Relaxed surfaces of MgRh2Ir (Imm2)

Miller indices refer to the conventional cell with roughly a = 2.8 Å, b = 8.8 Å, c = 4.8 Å. A slab's termination, or an adsorbate's site, needn't be the most stable one. Unless it was free, the lattice is the bulk crystal's, which may come from another functional.

A (101) slab (3 Ir, 3 Mg and 6 Rh atoms), relaxed in RPBE with the first 6 atoms held:
12
Lattice="5.2241 0 0 -2.2494 4.715 0 0 0 19.948" pbc="T T F"
Mg 2.958 4.689 5.678
Ir 1.472 2.333 6.132
Rh 2.657 0.036 6.728
Rh -1.112 2.414 6.728
Mg 0.74 1.173 8.332
Ir 2.196 3.481 8.366
Rh 3.405 1.209 9.055
Rh -0.375 3.594 9.055
Ir 2.921 4.63 10.71
Mg 1.475 2.338 11.056
Rh 2.6 0.003 11.31
Rh -1.116 2.348 11.31

A (101) slab with CO added as an adsorbate (1 C, 3 Ir, 3 Mg, 1 O and 6 Rh atoms), relaxed in RPBE with the first 6 atoms held:
14
Lattice="5.2241 0 0 -2.2494 4.715 0 0 0 19.948" pbc="T T F"
Rh 4.095 2.329 6.088
Rh 0.339 4.699 6.088
Mg 1.465 2.321 6.395
Ir 2.911 4.614 6.698
Rh 3.411 1.176 8.332
Rh -0.407 3.585 8.332
Mg 0.731 1.158 9.048
Ir 2.181 3.457 9.06
Rh 2.676 0.029 10.687
Rh -1.126 2.428 10.687
Ir 1.469 2.328 11.45
Mg 2.97 4.707 11.707
C 1.297 2.055 13.276
O 1.229 1.947 14.443

A (101) slab with CO added as an adsorbate (1 C, 3 Ir, 3 Mg, 1 O and 6 Rh atoms), relaxed in RPBE with the first 6 atoms held:
14
Lattice="5.2241 0 0 -2.2494 4.715 0 0 0 19.948" pbc="T T F"
Rh 4.095 2.329 6.088
Rh 0.339 4.699 6.088
Mg 1.465 2.321 6.395
Ir 2.911 4.614 6.698
Rh 3.411 1.176 8.332
Rh -0.407 3.585 8.332
Ir 2.193 3.472 9.042
Mg 0.712 1.134 9.142
Rh -1.127 2.501 10.726
Rh 2.741 0.091 10.758
Ir 1.529 2.363 11.387
Mg -2.144 4.711 12.015
C -0.036 3.285 12.273
O -0.53 3.695 13.342
